Computed properties of LiBaCoH6 (F-43m)

LiBaCoH6 was modelled from NaBaCoH6 (F-43m; itself a constructed crystal) by replacing Na by Li.

Structure relaxed by HSE06 in the program VASP. Also run on that structure: RPA@r2SCAN (VASP). Relaxed separately: r2SCAN (VASP).

Computing times, on virtual CPUs of a shared Intel Xeon server
Method | k-points | One run
HSE06 (VASP) | 4×4×4 | not given
r2SCAN (VASP) | 6×6×6 | not given
rSCAN (Quantum ESPRESSO) | 6×6×6 | 5.6 min on 2 CPUs
r2SCAN-L (VASP) | 6×6×6 | not given
M05 (VASP) | 3×3×3 | not given
RPA@r2SCAN (VASP) | n/a | not given
HSE06+BSE (VASP) | 6×6×6 | not given
PBEsol+DMFT (w2dynamics) | 14×14×14 | not given
One run is the wall time to compute the 9-atom cell from scratch, at fixed geometry with those k-points, plus any analysis of its bands, orbitals and charges, which differs between methods. Semilocal runs correct the energies, forces and stresses of HSE06 (VASP) for a coarse k-mesh, and a single run's time leaves them out. The time of a method with +BSE in its name includes its semilocal bands and screening, but not the run whose gap it borrows. The RPA's time for a cell covers about twenty starts of its program, on the primitive cell and several k-meshes, which count as one run. DMFT's k-points and times are for primitive cells, which can have fewer atoms, and one run covers its bands and all the iterations of its loop.

A machine-learned potential finds that this structure, once disturbed, distorts and gains at least 28 meV per atom. The properties listed below are for a state with no moment on Co. The RPA's numerical error is about 5 meV per atom in a crystal with a clear gap and 15 in one without, or at times three times that, so it doesn't resolve smaller differences. Its formation energies count from magnetic elements whose own energies can be 0.1 to 0.2 eV per atom off.

The crystal is cubic (F-43m). Its primitive cell in POSCAR format:
LiBaCoH6
1.0
-2.6282 3.7169 2.6282
0 0 5.2565
2.6282 3.7169 2.6282
H Li Co Ba
6 1 1 1
Direct
0.9578 0.5422 0.5422
0.9578 0.9578 0.5422
0.5422 0.9578 0.9578
0.5422 0.5422 0.9578
0.5422 0.9578 0.5422
0.9578 0.5422 0.9578
0 0 0
0.75 0.75 0.75
0.5 0.5 0.5

Co has 6 H at 1.54 Å.

Property | HSE06 | r2SCAN | RPA@r2SCAN
Band gap (eV) | 4.38 | 2.46 | n/a
Formation energy (eV/atom) | −0.417 | −0.419 | −0.336
Volume per atom (Å³) | 11.41 | 11.48 | n/a
Harmonic-mean electron mass (m_e) | n/a | 0.964 | n/a

In HSE06 the gap is nearly direct; the valence edge is mainly Co d; the conduction edge is mainly Co d. Dynamical mean-field theory (PBEsol+DMFT in w2dynamics; U = 7.3 eV and J = 0.88 eV on Co d) describes the paramagnet at 600 K. Such results depend on U and J, and a gap is typically 0.6 eV off. The paramagnet is an insulator, whose states are 95% Co d just below the gap and 37% just above. It has a gap of about 2.1 eV and no large unscreened d moment. Excitons were added by the Bethe-Salpeter equation (HSE06+BSE, in VASP), on r2SCAN bands moved rigidly to the gap of HSE06. In tests, such excitons' binding energies lay 10 to 90% above those of published calculations. The ions are held still. In a polar crystal their screening weakens the real binding, at times severalfold if it is well under 1 eV. In HSE06+BSE, the lowest direct exciton's binding energy is 1.82 eV. The binding energy counts from the smallest direct gap, and that exciton is dark or weak.

At 0 K, PBEsol in the program GPAW finds it unstable against strain.